Relaxed structures from a DFT study of F at the Σ9 (114)[1-10] symmetric tilt grain boundary in fcc Rh

They can include metastable forms and reference structures, such as a clean host or a free molecule. Learned potentials proposed many of the starting structures, and made any amorphous part.

A slab (1 F and 216 Rh atoms, net moment 4.2 μB), relaxed in r2SCAN with the first 32 atoms held:
217
Lattice="10.7498 0 0 5.3749 11.4019 0 0 0 37.09" pbc="T T F"
Rh 3.36 7.096 17.914
Rh 6.048 7.096 17.914
Rh 8.735 7.096 17.914
Rh 11.423 7.096 17.914
Rh 2.017 0.627 18.522
Rh 4.704 0.627 18.522
Rh 7.391 0.627 18.522
Rh 10.079 0.627 18.522
Rh 4.704 5.004 19.015
Rh 7.391 5.004 19.015
Rh 10.079 5.004 19.015
Rh 12.767 5.004 19.015
Rh 4.704 8.548 19.587
Rh 7.391 8.548 19.587
Rh 10.079 8.548 19.587
Rh 12.767 8.548 19.587
Rh 3.36 2.859 19.709
Rh 6.048 2.859 19.709
Rh 8.735 2.859 19.709
Rh 11.423 2.859 19.709
Rh 6.048 10.693 20.263
Rh 8.735 10.693 20.263
Rh 11.423 10.693 20.263
Rh 14.11 10.693 20.263
Rh 3.36 6.315 20.772
Rh 6.048 6.315 20.772
Rh 8.735 6.315 20.772
Rh 11.423 6.315 20.772
Rh 2.017 1.376 21.355
Rh 4.704 1.376 21.355
Rh 7.391 1.376 21.355
Rh 10.079 1.376 21.355
Rh 3.361 5.946 6.497
Rh 6.048 5.946 6.497
Rh 8.736 5.946 6.497
Rh 11.423 5.946 6.497
Rh 3.36 3.238 7.383
Rh 6.048 3.238 7.383
Rh 8.735 3.238 7.383
Rh 11.423 3.238 7.383
Rh 4.704 7.884 7.695
Rh 7.391 7.884 7.695
Rh 10.079 7.884 7.695
Rh 12.766 7.884 7.695
Rh 2.016 0.884 7.955
Rh 4.704 0.884 7.955
Rh 7.391 0.884 7.955
Rh 10.079 0.884 7.955
Rh 4.705 5.326 8.581
Rh 7.392 5.326 8.581
Rh 10.079 5.326 8.581
Rh 12.767 5.326 8.581
Rh 6.048 9.922 8.885
Rh 8.736 9.922 8.885
Rh 11.423 9.922 8.885
Rh 14.111 9.922 8.885
Rh 2.017 2.854 9.572
Rh 4.705 2.854 9.572
Rh 7.392 2.854 9.572
Rh 10.079 2.854 9.572
Rh 6.049 7.318 9.897
Rh 8.736 7.318 9.897
Rh 11.423 7.318 9.897
Rh 14.111 7.318 9.897
Rh 2.017 0.31 10.415
Rh 4.705 0.31 10.415
Rh 7.392 0.31 10.415
Rh 10.079 0.31 10.415
Rh 3.361 4.776 10.81
Rh 6.048 4.776 10.81
Rh 8.736 4.776 10.81
Rh 11.423 4.776 10.81
Rh 4.705 9.211 11.216
Rh 7.393 9.211 11.216
Rh 10.08 9.211 11.216
Rh 12.767 9.211 11.216
Rh 3.361 2.223 11.752
Rh 6.048 2.223 11.752
Rh 8.736 2.223 11.752
Rh 11.423 2.223 11.752
Rh 4.705 6.691 12.119
Rh 7.392 6.691 12.119
Rh 10.079 6.691 12.119
Rh 12.767 6.691 12.119
Rh 6.048 11.08 12.632
Rh 8.736 11.08 12.632
Rh 11.423 11.08 12.632
Rh 14.11 11.08 12.632
Rh 2.017 4.149 13.04
Rh 4.705 4.149 13.04
Rh 7.392 4.149 13.04
Rh 10.08 4.149 13.04
Rh 6.048 8.592 13.503
Rh 8.736 8.592 13.503
Rh 11.423 8.592 13.503
Rh 14.111 8.592 13.503
Rh 2.017 1.558 13.975
Rh 4.704 1.558 13.975
Rh 7.392 1.558 13.975
Rh 10.079 1.558 13.975
Rh 3.36 6.081 14.351
Rh 6.048 6.081 14.351
Rh 8.735 6.081 14.351
Rh 11.422 6.081 14.351
Rh 7.393 10.46 14.944
Rh 10.08 10.46 14.943
Rh 12.767 10.46 14.944
Rh 15.455 10.46 14.943
Rh 3.361 3.476 15.217
Rh 6.048 3.476 15.217
Rh 8.736 3.476 15.217
Rh 11.423 3.476 15.217
Rh 4.704 7.988 15.782
Rh 7.391 7.988 15.782
Rh 10.079 7.988 15.782
Rh 12.766 7.988 15.782
Rh 0.673 0.944 16.233
Rh 3.361 0.944 16.233
Rh 6.048 0.943 16.234
Rh 8.736 0.943 16.234
Rh 4.704 5.368 16.478
Rh 7.391 5.369 16.479
Rh 10.079 5.368 16.478
Rh 12.766 5.369 16.478
Rh 2.017 2.935 17.415
Rh 4.705 2.934 17.415
Rh 7.392 2.934 17.414
Rh 10.079 2.934 17.415
Rh 6.048 9.838 17.38
Rh 8.735 9.838 17.38
Rh 11.422 9.836 17.383
Rh 14.11 9.836 17.383
Rh 2.016 4.138 21.916
Rh 4.703 4.139 21.919
Rh 7.391 4.138 21.915
Rh 10.079 4.139 21.919
Rh 6.048 8.628 21.878
Rh 8.735 8.628 21.878
Rh 11.425 8.627 21.877
Rh 14.108 8.628 21.878
Rh 6.048 11.061 22.808
Rh 8.734 11.061 22.808
Rh 11.421 11.06 22.807
Rh 14.11 11.06 22.807
Rh 4.705 6.647 23.068
Rh 7.391 6.647 23.067
Rh 10.078 6.647 23.068
Rh 12.766 6.645 23.065
Rh 3.36 2.278 23.473
Rh 6.048 2.279 23.474
Rh 8.735 2.279 23.474
Rh 11.422 2.278 23.473
Rh 4.71 9.17 24.079
Rh 7.391 9.171 24.082
Rh 10.073 9.17 24.079
Rh 12.766 9.165 24.072
Rh 3.361 4.752 24.349
Rh 11.423 4.752 24.349
Rh 6.048 4.752 24.352
Rh 8.735 4.752 24.352
Rh 2.017 0.363 24.934
Rh 4.704 0.362 24.934
Rh 7.392 0.365 24.934
Rh 10.079 0.362 24.934
Rh 6.049 7.271 25.342
Rh 8.734 7.271 25.342
Rh 11.421 7.269 25.341
Rh 14.111 7.269 25.341
Rh 2.016 2.874 25.752
Rh 4.705 2.874 25.754
Rh 7.391 2.873 25.757
Rh 10.078 2.874 25.753
Rh 6.044 9.848 26.282
Rh 8.739 9.848 26.282
Rh 11.43 9.84 26.258
Rh 14.102 9.84 26.258
Rh 4.703 5.374 26.63
Rh 7.391 5.373 26.631
Rh 10.079 5.374 26.63
Rh 12.766 5.373 26.629
Rh 0.672 0.958 27.148
Rh 3.361 0.958 27.148
Rh 6.046 0.952 27.147
Rh 8.737 0.952 27.148
Rh 4.7 7.894 27.567
Rh 7.39 7.888 27.57
Rh 10.081 7.894 27.567
Rh 12.765 7.891 27.563
Rh 3.359 3.465 27.986
Rh 6.046 3.463 27.988
Rh 8.736 3.463 27.988
Rh 11.423 3.465 27.986
Rh 7.392 10.46 28.477
Rh 10.064 10.469 28.505
Rh 12.767 10.459 28.469
Rh 15.469 10.47 28.505
Rh 3.362 6.041 28.922
Rh 6.048 6.04 28.924
Rh 8.736 6.041 28.925
Rh 11.421 6.041 28.922
Rh 2.017 1.632 29.398
Rh 4.703 1.619 29.419
Rh 7.392 1.627 29.421
Rh 10.081 1.619 29.419
Rh 6.042 8.566 29.721
Rh 8.742 8.566 29.721
Rh 11.429 8.565 29.724
Rh 14.105 8.565 29.724
Rh 4.703 4.144 30.105
Rh 7.391 4.145 30.103
Rh 10.08 4.144 30.105
Rh 2.017 4.153 30.103
Rh 6.008 11.104 30.642
Rh 8.775 11.104 30.642
Rh 11.439 11.106 30.592
Rh 14.094 11.105 30.592
F 7.391 11.148 32.199

A slab (1 F and 216 Rh atoms, net moment 4.3 μB), relaxed in r2SCAN with the first 32 atoms held:
217
Lattice="10.7498 0 0 5.3749 11.4019 0 0 0 37.09" pbc="T T F"
Rh 3.36 7.096 17.914
Rh 6.048 7.096 17.914
Rh 8.735 7.096 17.914
Rh 11.423 7.096 17.914
Rh 2.017 0.627 18.522
Rh 4.704 0.627 18.522
Rh 7.391 0.627 18.522
Rh 10.079 0.627 18.522
Rh 4.704 5.004 19.015
Rh 7.391 5.004 19.015
Rh 10.079 5.004 19.015
Rh 12.767 5.004 19.015
Rh 4.704 8.548 19.587
Rh 7.391 8.548 19.587
Rh 10.079 8.548 19.587
Rh 12.767 8.548 19.587
Rh 3.36 2.859 19.709
Rh 6.048 2.859 19.709
Rh 8.735 2.859 19.709
Rh 11.423 2.859 19.709
Rh 6.048 10.693 20.263
Rh 8.735 10.693 20.263
Rh 11.423 10.693 20.263
Rh 14.11 10.693 20.263
Rh 3.36 6.315 20.772
Rh 6.048 6.315 20.772
Rh 8.735 6.315 20.772
Rh 11.423 6.315 20.772
Rh 2.017 1.376 21.355
Rh 4.704 1.376 21.355
Rh 7.391 1.376 21.355
Rh 10.079 1.376 21.355
Rh 3.361 5.946 6.497
Rh 6.048 5.946 6.497
Rh 8.736 5.946 6.497
Rh 11.423 5.946 6.497
Rh 3.36 3.239 7.382
Rh 6.048 3.239 7.383
Rh 8.735 3.239 7.382
Rh 11.423 3.239 7.382
Rh 4.704 7.884 7.695
Rh 7.391 7.884 7.695
Rh 10.079 7.884 7.695
Rh 12.766 7.884 7.695
Rh 2.017 0.885 7.954
Rh 4.704 0.885 7.955
Rh 7.392 0.885 7.954
Rh 10.079 0.885 7.955
Rh 4.705 5.326 8.581
Rh 7.392 5.325 8.581
Rh 10.079 5.326 8.581
Rh 12.767 5.326 8.581
Rh 6.048 9.922 8.885
Rh 8.736 9.922 8.885
Rh 11.423 9.922 8.885
Rh 14.111 9.922 8.885
Rh 2.017 2.854 9.572
Rh 4.704 2.854 9.572
Rh 7.392 2.854 9.572
Rh 10.079 2.854 9.572
Rh 6.049 7.318 9.897
Rh 8.736 7.318 9.897
Rh 11.423 7.318 9.897
Rh 14.111 7.318 9.897
Rh 2.017 0.31 10.415
Rh 4.705 0.31 10.415
Rh 7.392 0.31 10.415
Rh 10.079 0.31 10.415
Rh 3.361 4.776 10.81
Rh 6.048 4.776 10.81
Rh 8.736 4.776 10.81
Rh 11.423 4.776 10.81
Rh 4.705 9.211 11.215
Rh 7.393 9.211 11.215
Rh 10.08 9.211 11.215
Rh 12.767 9.211 11.215
Rh 3.361 2.222 11.752
Rh 6.048 2.223 11.752
Rh 8.736 2.222 11.752
Rh 11.423 2.223 11.752
Rh 4.704 6.691 12.118
Rh 7.392 6.691 12.118
Rh 10.079 6.691 12.118
Rh 12.767 6.691 12.118
Rh 6.048 11.08 12.632
Rh 8.735 11.08 12.632
Rh 11.423 11.08 12.632
Rh 14.11 11.08 12.632
Rh 2.017 4.149 13.04
Rh 4.705 4.149 13.04
Rh 7.392 4.149 13.04
Rh 10.08 4.149 13.04
Rh 6.048 8.592 13.502
Rh 8.736 8.592 13.503
Rh 11.423 8.592 13.502
Rh 14.111 8.592 13.503
Rh 2.017 1.558 13.975
Rh 4.704 1.558 13.974
Rh 7.392 1.558 13.974
Rh 10.079 1.558 13.975
Rh 3.36 6.081 14.351
Rh 6.047 6.081 14.351
Rh 8.735 6.081 14.351
Rh 11.422 6.081 14.351
Rh 7.392 10.46 14.943
Rh 10.08 10.46 14.943
Rh 12.767 10.46 14.943
Rh 15.455 10.46 14.943
Rh 3.361 3.476 15.217
Rh 6.048 3.476 15.217
Rh 8.736 3.476 15.217
Rh 11.423 3.476 15.216
Rh 4.704 7.988 15.782
Rh 7.391 7.988 15.782
Rh 10.079 7.988 15.782
Rh 12.766 7.988 15.782
Rh 0.673 0.943 16.234
Rh 3.361 0.943 16.233
Rh 6.048 0.943 16.233
Rh 8.735 0.943 16.234
Rh 4.704 5.368 16.478
Rh 7.391 5.368 16.478
Rh 10.079 5.368 16.478
Rh 12.766 5.368 16.478
Rh 2.017 2.934 17.415
Rh 4.705 2.934 17.415
Rh 7.392 2.934 17.414
Rh 10.079 2.934 17.415
Rh 6.047 9.837 17.38
Rh 8.735 9.837 17.382
Rh 11.422 9.837 17.379
Rh 14.11 9.837 17.382
Rh 2.015 4.138 21.918
Rh 4.702 4.138 21.911
Rh 7.392 4.137 21.912
Rh 10.079 4.138 21.918
Rh 6.048 8.629 21.876
Rh 8.735 8.628 21.876
Rh 11.423 8.628 21.875
Rh 14.111 8.628 21.877
Rh 6.047 11.06 22.809
Rh 8.734 11.06 22.808
Rh 11.422 11.059 22.807
Rh 14.11 11.06 22.808
Rh 4.704 6.647 23.067
Rh 7.391 6.647 23.067
Rh 10.078 6.647 23.067
Rh 12.766 6.647 23.067
Rh 3.353 2.278 23.476
Rh 6.047 2.275 23.468
Rh 8.742 2.278 23.476
Rh 11.422 2.277 23.478
Rh 4.704 9.169 24.079
Rh 7.39 9.169 24.079
Rh 10.078 9.169 24.077
Rh 12.766 9.169 24.077
Rh 3.361 4.752 24.348
Rh 6.048 4.754 24.349
Rh 8.735 4.752 24.348
Rh 11.423 4.754 24.35
Rh 2.017 0.365 24.934
Rh 4.703 0.36 24.934
Rh 7.393 0.36 24.934
Rh 10.079 0.365 24.934
Rh 6.048 7.267 25.343
Rh 8.734 7.27 25.34
Rh 11.422 7.269 25.339
Rh 14.111 7.27 25.34
Rh 4.713 2.873 25.733
Rh 7.382 2.873 25.733
Rh 2.022 2.879 25.76
Rh 10.073 2.879 25.76
Rh 6.048 9.841 26.276
Rh 8.734 9.842 26.276
Rh 11.422 9.841 26.274
Rh 14.111 9.842 26.276
Rh 4.702 5.365 26.628
Rh 7.392 5.366 26.628
Rh 10.078 5.374 26.63
Rh 12.767 5.374 26.63
Rh 0.673 0.958 27.142
Rh 3.366 0.967 27.143
Rh 6.048 0.961 27.143
Rh 8.729 0.967 27.144
Rh 4.701 7.885 27.571
Rh 7.393 7.885 27.571
Rh 10.078 7.888 27.569
Rh 12.765 7.888 27.569
Rh 3.342 3.475 28.018
Rh 6.047 3.462 27.981
Rh 8.752 3.474 28.018
Rh 11.422 3.46 27.98
Rh 7.392 10.469 28.479
Rh 10.079 10.464 28.474
Rh 12.767 10.464 28.475
Rh 15.454 10.469 28.479
Rh 3.362 6.033 28.916
Rh 6.047 6.041 28.923
Rh 8.734 6.033 28.916
Rh 11.423 6.043 28.894
Rh 2.021 1.618 29.409
Rh 4.708 1.62 29.426
Rh 7.388 1.62 29.426
Rh 10.076 1.618 29.409
Rh 6.048 8.57 29.723
Rh 8.736 8.57 29.724
Rh 11.423 8.574 29.724
Rh 14.11 8.57 29.724
Rh 4.717 4.139 30.105
Rh 7.378 4.139 30.105
Rh 2.048 4.136 30.153
Rh 10.048 4.136 30.153
Rh 6.048 11.107 30.597
Rh 8.736 11.108 30.593
Rh 11.423 11.106 30.592
Rh 14.11 11.108 30.593
F 11.422 4.271 31.715

A slab (1 F and 215 Rh atoms, net moment 2.6 μB), relaxed in r2SCAN with the first 32 atoms held:
216
Lattice="10.7498 0 0 5.3749 11.4019 0 0 0 37.09" pbc="T T F"
Rh 3.36 7.096 17.914
Rh 6.048 7.096 17.914
Rh 8.735 7.096 17.914
Rh 11.423 7.096 17.914
Rh 2.017 0.627 18.522
Rh 4.704 0.627 18.522
Rh 7.391 0.627 18.522
Rh 10.079 0.627 18.522
Rh 4.704 5.004 19.015
Rh 7.391 5.004 19.015
Rh 10.079 5.004 19.015
Rh 12.767 5.004 19.015
Rh 4.704 8.548 19.587
Rh 7.391 8.548 19.587
Rh 10.079 8.548 19.587
Rh 12.767 8.548 19.587
Rh 3.36 2.859 19.709
Rh 6.048 2.859 19.709
Rh 8.735 2.859 19.709
Rh 11.423 2.859 19.709
Rh 6.048 10.693 20.263
Rh 8.735 10.693 20.263
Rh 11.423 10.693 20.263
Rh 14.11 10.693 20.263
Rh 3.36 6.315 20.772
Rh 6.048 6.315 20.772
Rh 8.735 6.315 20.772
Rh 11.423 6.315 20.772
Rh 2.017 1.376 21.355
Rh 4.704 1.376 21.355
Rh 7.391 1.376 21.355
Rh 10.079 1.376 21.355
F 11.423 8.064 6.103
Rh 3.469 5.918 6.493
Rh 6.049 5.939 6.524
Rh 8.628 5.918 6.493
Rh 6.048 3.233 7.391
Rh 11.423 3.168 7.406
Rh 3.355 3.254 7.392
Rh 8.741 3.255 7.391
Rh 4.71 7.901 7.712
Rh 7.387 7.901 7.712
Rh 10.05 7.888 7.679
Rh 12.796 7.888 7.679
Rh 2.028 0.867 7.963
Rh 4.705 0.888 7.968
Rh 7.392 0.887 7.968
Rh 10.069 0.867 7.963
Rh 10.112 5.343 8.519
Rh 12.734 5.342 8.518
Rh 4.689 5.329 8.605
Rh 7.408 5.329 8.605
Rh 6.048 9.915 8.893
Rh 8.734 9.925 8.906
Rh 11.423 9.938 8.919
Rh 14.113 9.925 8.907
Rh 2.018 2.863 9.567
Rh 4.708 2.859 9.583
Rh 7.389 2.858 9.583
Rh 10.079 2.863 9.567
Rh 6.049 7.311 9.908
Rh 8.766 7.328 9.858
Rh 11.423 7.297 9.88
Rh 14.081 7.329 9.858
Rh 2.02 0.302 10.416
Rh 4.704 0.315 10.426
Rh 7.393 0.315 10.426
Rh 10.076 0.302 10.416
Rh 3.363 4.783 10.815
Rh 6.048 4.785 10.814
Rh 8.734 4.783 10.815
Rh 11.423 4.778 10.788
Rh 4.701 9.2 11.225
Rh 7.397 9.2 11.224
Rh 10.084 9.211 11.219
Rh 12.763 9.211 11.219
Rh 11.423 2.221 11.744
Rh 3.355 2.223 11.753
Rh 6.048 2.228 11.757
Rh 8.741 2.223 11.754
Rh 4.71 6.69 12.134
Rh 7.386 6.691 12.135
Rh 10.077 6.695 12.108
Rh 12.769 6.695 12.108
Rh 6.048 11.078 12.63
Rh 8.736 11.081 12.638
Rh 11.423 11.082 12.639
Rh 14.11 11.081 12.638
Rh 2.01 4.154 13.033
Rh 4.69 4.153 13.032
Rh 7.407 4.153 13.032
Rh 10.087 4.153 13.033
Rh 6.048 8.592 13.505
Rh 8.736 8.59 13.504
Rh 11.423 8.594 13.504
Rh 14.11 8.59 13.504
Rh 2.016 1.556 13.973
Rh 4.704 1.558 13.978
Rh 7.392 1.558 13.978
Rh 10.08 1.556 13.973
Rh 11.422 6.083 14.347
Rh 3.352 6.083 14.351
Rh 6.048 6.074 14.356
Rh 8.743 6.083 14.351
Rh 7.392 10.459 14.947
Rh 10.079 10.461 14.947
Rh 12.768 10.46 14.947
Rh 15.455 10.459 14.947
Rh 3.359 3.477 15.213
Rh 6.048 3.48 15.209
Rh 8.737 3.477 15.214
Rh 11.423 3.474 15.215
Rh 4.703 7.989 15.786
Rh 7.393 7.989 15.786
Rh 10.081 7.99 15.783
Rh 12.765 7.99 15.783
Rh 0.673 0.944 16.234
Rh 3.36 0.945 16.235
Rh 6.048 0.948 16.233
Rh 8.736 0.945 16.235
Rh 4.702 5.37 16.475
Rh 7.393 5.369 16.475
Rh 10.079 5.369 16.478
Rh 12.765 5.369 16.478
Rh 2.017 2.935 17.413
Rh 4.703 2.936 17.416
Rh 7.393 2.936 17.416
Rh 10.079 2.935 17.413
Rh 6.047 9.838 17.384
Rh 8.735 9.837 17.384
Rh 11.422 9.84 17.382
Rh 14.11 9.837 17.384
Rh 2.016 4.138 21.916
Rh 4.703 4.139 21.919
Rh 7.39 4.139 21.919
Rh 10.078 4.138 21.915
Rh 6.048 8.629 21.876
Rh 8.735 8.629 21.876
Rh 11.423 8.628 21.876
Rh 14.11 8.629 21.876
Rh 6.047 11.061 22.809
Rh 8.735 11.061 22.809
Rh 11.422 11.061 22.809
Rh 14.11 11.062 22.809
Rh 4.704 6.648 23.067
Rh 7.391 6.648 23.067
Rh 10.079 6.647 23.067
Rh 12.766 6.647 23.068
Rh 3.36 2.279 23.474
Rh 6.048 2.279 23.474
Rh 8.735 2.279 23.474
Rh 11.422 2.279 23.474
Rh 4.704 9.169 24.077
Rh 7.391 9.169 24.077
Rh 10.079 9.169 24.077
Rh 12.766 9.169 24.077
Rh 3.361 4.753 24.35
Rh 6.048 4.753 24.351
Rh 8.736 4.753 24.35
Rh 11.423 4.753 24.351
Rh 2.016 0.363 24.935
Rh 4.704 0.363 24.935
Rh 7.391 0.363 24.935
Rh 10.079 0.363 24.935
Rh 6.048 7.27 25.341
Rh 8.735 7.27 25.341
Rh 11.422 7.27 25.341
Rh 14.11 7.27 25.341
Rh 2.016 2.875 25.753
Rh 4.704 2.875 25.753
Rh 7.391 2.875 25.753
Rh 10.079 2.875 25.753
Rh 6.047 9.843 26.273
Rh 8.735 9.842 26.273
Rh 11.422 9.843 26.273
Rh 14.11 9.843 26.273
Rh 4.704 5.375 26.63
Rh 7.391 5.375 26.63
Rh 10.078 5.375 26.631
Rh 12.766 5.375 26.631
Rh 0.673 0.959 27.149
Rh 3.36 0.959 27.149
Rh 6.048 0.959 27.149
Rh 8.735 0.959 27.149
Rh 4.703 7.888 27.569
Rh 7.39 7.888 27.569
Rh 10.078 7.888 27.569
Rh 12.765 7.888 27.569
Rh 3.36 3.464 27.985
Rh 6.047 3.464 27.985
Rh 8.735 3.464 27.985
Rh 11.422 3.464 27.985
Rh 7.392 10.46 28.475
Rh 10.079 10.46 28.475
Rh 12.767 10.46 28.475
Rh 15.454 10.46 28.475
Rh 3.36 6.038 28.926
Rh 6.048 6.038 28.926
Rh 8.735 6.038 28.926
Rh 11.423 6.038 28.926
Rh 2.017 1.623 29.428
Rh 4.705 1.623 29.428
Rh 7.392 1.623 29.428
Rh 10.079 1.623 29.428
Rh 6.048 8.568 29.726
Rh 8.736 8.568 29.726
Rh 11.423 8.568 29.726
Rh 14.11 8.568 29.726
Rh 2.017 4.142 30.103
Rh 4.704 4.142 30.103
Rh 7.392 4.142 30.103
Rh 10.079 4.142 30.103
Rh 6.048 11.107 30.59
Rh 8.735 11.107 30.59
Rh 11.423 11.107 30.59
Rh 14.11 11.107 30.59

A slab (1 F and 216 Rh atoms, net moment 3.5 μB), relaxed in r2SCAN with the first 32 atoms held:
217
Lattice="10.7498 0 0 5.3749 11.4019 0 0 0 37.09" pbc="T T F"
Rh 3.36 7.096 17.914
Rh 6.048 7.096 17.914
Rh 8.735 7.096 17.914
Rh 11.423 7.096 17.914
Rh 2.017 0.627 18.522
Rh 4.704 0.627 18.522
Rh 7.391 0.627 18.522
Rh 10.079 0.627 18.522
Rh 4.704 5.004 19.015
Rh 7.391 5.004 19.015
Rh 10.079 5.004 19.015
Rh 12.767 5.004 19.015
Rh 4.704 8.548 19.587
Rh 7.391 8.548 19.587
Rh 10.079 8.548 19.587
Rh 12.767 8.548 19.587
Rh 3.36 2.859 19.709
Rh 6.048 2.859 19.709
Rh 8.735 2.859 19.709
Rh 11.423 2.859 19.709
Rh 6.048 10.693 20.263
Rh 8.735 10.693 20.263
Rh 11.423 10.693 20.263
Rh 14.11 10.693 20.263
Rh 3.36 6.315 20.772
Rh 6.048 6.315 20.772
Rh 8.735 6.315 20.772
Rh 11.423 6.315 20.772
Rh 2.017 1.376 21.355
Rh 4.704 1.376 21.355
Rh 7.391 1.376 21.355
Rh 10.079 1.376 21.355
F 11.417 4.161 5.443
Rh 3.392 5.983 6.502
Rh 6.048 5.963 6.507
Rh 8.705 5.984 6.502
Rh 11.424 5.993 6.465
Rh 11.422 3.189 7.349
Rh 3.382 3.227 7.394
Rh 6.047 3.229 7.392
Rh 8.712 3.226 7.394
Rh 4.697 7.902 7.705
Rh 7.397 7.902 7.705
Rh 10.091 7.879 7.687
Rh 12.754 7.88 7.688
Rh 2.018 0.856 7.965
Rh 4.706 0.868 7.963
Rh 7.385 0.868 7.963
Rh 10.072 0.855 7.964
Rh 4.707 5.325 8.585
Rh 7.39 5.325 8.585
Rh 10.072 5.328 8.576
Rh 12.774 5.329 8.577
Rh 6.049 9.921 8.886
Rh 8.73 9.945 8.887
Rh 11.423 9.92 8.893
Rh 14.117 9.945 8.888
Rh 2.002 2.854 9.547
Rh 10.094 2.854 9.547
Rh 4.698 2.852 9.576
Rh 7.398 2.852 9.576
Rh 6.049 7.322 9.897
Rh 8.74 7.323 9.892
Rh 11.423 7.319 9.896
Rh 14.107 7.324 9.892
Rh 2.019 0.313 10.428
Rh 4.706 0.312 10.424
Rh 7.391 0.312 10.424
Rh 10.078 0.313 10.428
Rh 3.355 4.773 10.806
Rh 6.048 4.774 10.811
Rh 8.742 4.773 10.806
Rh 11.423 4.775 10.802
Rh 4.703 9.209 11.218
Rh 7.395 9.209 11.218
Rh 10.08 9.213 11.218
Rh 12.767 9.213 11.218
Rh 11.423 2.222 11.747
Rh 3.362 2.224 11.757
Rh 6.048 2.226 11.752
Rh 8.735 2.224 11.757
Rh 4.702 6.688 12.114
Rh 7.394 6.688 12.114
Rh 10.081 6.69 12.117
Rh 12.765 6.691 12.117
Rh 6.048 11.079 12.638
Rh 8.735 11.08 12.637
Rh 11.423 11.083 12.638
Rh 14.111 11.08 12.637
Rh 2.016 4.149 13.038
Rh 4.703 4.15 13.038
Rh 7.394 4.15 13.038
Rh 10.081 4.149 13.038
Rh 6.048 8.59 13.501
Rh 8.736 8.59 13.503
Rh 11.423 8.592 13.505
Rh 14.11 8.59 13.503
Rh 2.016 1.559 13.974
Rh 4.702 1.558 13.979
Rh 7.394 1.559 13.979
Rh 10.081 1.559 13.974
Rh 3.36 6.081 14.35
Rh 6.048 6.081 14.349
Rh 8.735 6.081 14.35
Rh 11.422 6.08 14.351
Rh 7.392 10.459 14.946
Rh 10.08 10.459 14.947
Rh 12.767 10.459 14.947
Rh 15.455 10.459 14.946
Rh 3.36 3.478 15.217
Rh 6.048 3.477 15.216
Rh 8.736 3.477 15.217
Rh 11.423 3.477 15.216
Rh 4.704 7.987 15.782
Rh 7.392 7.987 15.782
Rh 10.079 7.987 15.782
Rh 12.766 7.988 15.783
Rh 0.673 0.944 16.235
Rh 3.36 0.944 16.235
Rh 6.048 0.945 16.23
Rh 8.736 0.943 16.235
Rh 4.704 5.369 16.477
Rh 7.391 5.369 16.477
Rh 10.079 5.369 16.478
Rh 12.766 5.369 16.478
Rh 2.017 2.935 17.415
Rh 4.704 2.935 17.414
Rh 7.392 2.935 17.414
Rh 10.08 2.935 17.415
Rh 6.047 9.837 17.382
Rh 8.735 9.836 17.382
Rh 11.422 9.838 17.384
Rh 14.109 9.836 17.382
Rh 2.016 4.139 21.918
Rh 4.703 4.139 21.918
Rh 7.391 4.139 21.918
Rh 10.078 4.139 21.917
Rh 6.048 8.629 21.876
Rh 8.735 8.629 21.876
Rh 11.423 8.629 21.876
Rh 14.11 8.629 21.876
Rh 6.047 11.061 22.809
Rh 8.735 11.062 22.809
Rh 11.422 11.061 22.809
Rh 14.109 11.062 22.809
Rh 4.704 6.648 23.067
Rh 7.391 6.648 23.067
Rh 10.079 6.648 23.067
Rh 12.766 6.648 23.067
Rh 3.36 2.279 23.474
Rh 6.048 2.279 23.474
Rh 8.735 2.279 23.473
Rh 11.422 2.279 23.474
Rh 4.704 9.169 24.077
Rh 7.391 9.169 24.077
Rh 10.079 9.169 24.077
Rh 12.766 9.17 24.077
Rh 3.361 4.753 24.35
Rh 6.048 4.753 24.35
Rh 8.736 4.753 24.35
Rh 11.423 4.753 24.35
Rh 2.016 0.363 24.935
Rh 4.704 0.363 24.935
Rh 7.391 0.363 24.935
Rh 10.079 0.363 24.935
Rh 6.048 7.27 25.341
Rh 8.735 7.27 25.341
Rh 11.422 7.27 25.341
Rh 14.11 7.27 25.341
Rh 2.016 2.875 25.753
Rh 4.704 2.875 25.753
Rh 7.391 2.875 25.753
Rh 10.079 2.875 25.753
Rh 6.047 9.843 26.273
Rh 8.735 9.843 26.273
Rh 11.422 9.843 26.273
Rh 14.11 9.843 26.273
Rh 4.704 5.375 26.63
Rh 7.391 5.375 26.63
Rh 10.078 5.375 26.63
Rh 12.766 5.375 26.63
Rh 0.673 0.959 27.148
Rh 3.36 0.959 27.148
Rh 6.048 0.959 27.149
Rh 8.735 0.959 27.148
Rh 4.703 7.888 27.569
Rh 7.39 7.888 27.569
Rh 10.078 7.888 27.569
Rh 12.765 7.888 27.569
Rh 3.36 3.464 27.985
Rh 6.047 3.464 27.985
Rh 8.735 3.464 27.985
Rh 11.422 3.464 27.985
Rh 7.392 10.46 28.475
Rh 10.079 10.46 28.475
Rh 12.767 10.46 28.475
Rh 15.454 10.46 28.475
Rh 3.36 6.038 28.926
Rh 6.048 6.038 28.926
Rh 8.735 6.038 28.926
Rh 11.423 6.038 28.926
Rh 2.017 1.624 29.428
Rh 4.705 1.624 29.428
Rh 7.392 1.624 29.428
Rh 10.079 1.624 29.428
Rh 6.048 8.568 29.725
Rh 8.736 8.568 29.725
Rh 11.423 8.568 29.725
Rh 14.11 8.568 29.725
Rh 2.017 4.142 30.103
Rh 4.704 4.142 30.103
Rh 7.391 4.142 30.103
Rh 10.079 4.142 30.103
Rh 6.048 11.108 30.59
Rh 8.735 11.108 30.59
Rh 11.423 11.108 30.59
Rh 14.11 11.108 30.59
